Relaxed point defects in Nb3As (Pm-3n)

Each is one defect in a periodic cell, named by the atoms that it adds and removes. Nearby atoms may have rearranged, and its site needn't be the most stable one. Unless it was free, the lattice is the bulk crystal's, which may come from another functional.

One interstitial O atom (As4Nb12O), relaxed in r2SCAN with the lattice free:
17
Lattice="-5.1565 0.0745 -5.2048 5.1566 0.0745 -5.2047 0 -5.1819 -5.1296" pbc="T T T"
O 0.003 -3.836 -13.278
Nb 0.003 -2.48 -11.693
Nb -2.601 -3.816 -10.398
Nb 2.606 -3.816 -10.398
As 0.003 -5.046 -10.334
Nb 0.003 -2.501 -9.059
As -2.513 -2.537 -7.814
As 2.518 -2.537 -7.814
Nb -1.323 -0.096 -7.665
Nb 1.328 -0.096 -7.665
Nb 0.003 -2.597 -6.462
Nb -2.643 -1.256 -5.179
Nb 2.648 -1.256 -5.179
Nb 0.003 -2.296 -3.947
Nb -1.285 0.035 -2.693
Nb 1.291 0.035 -2.693
As 0.003 -0.093 -0.268
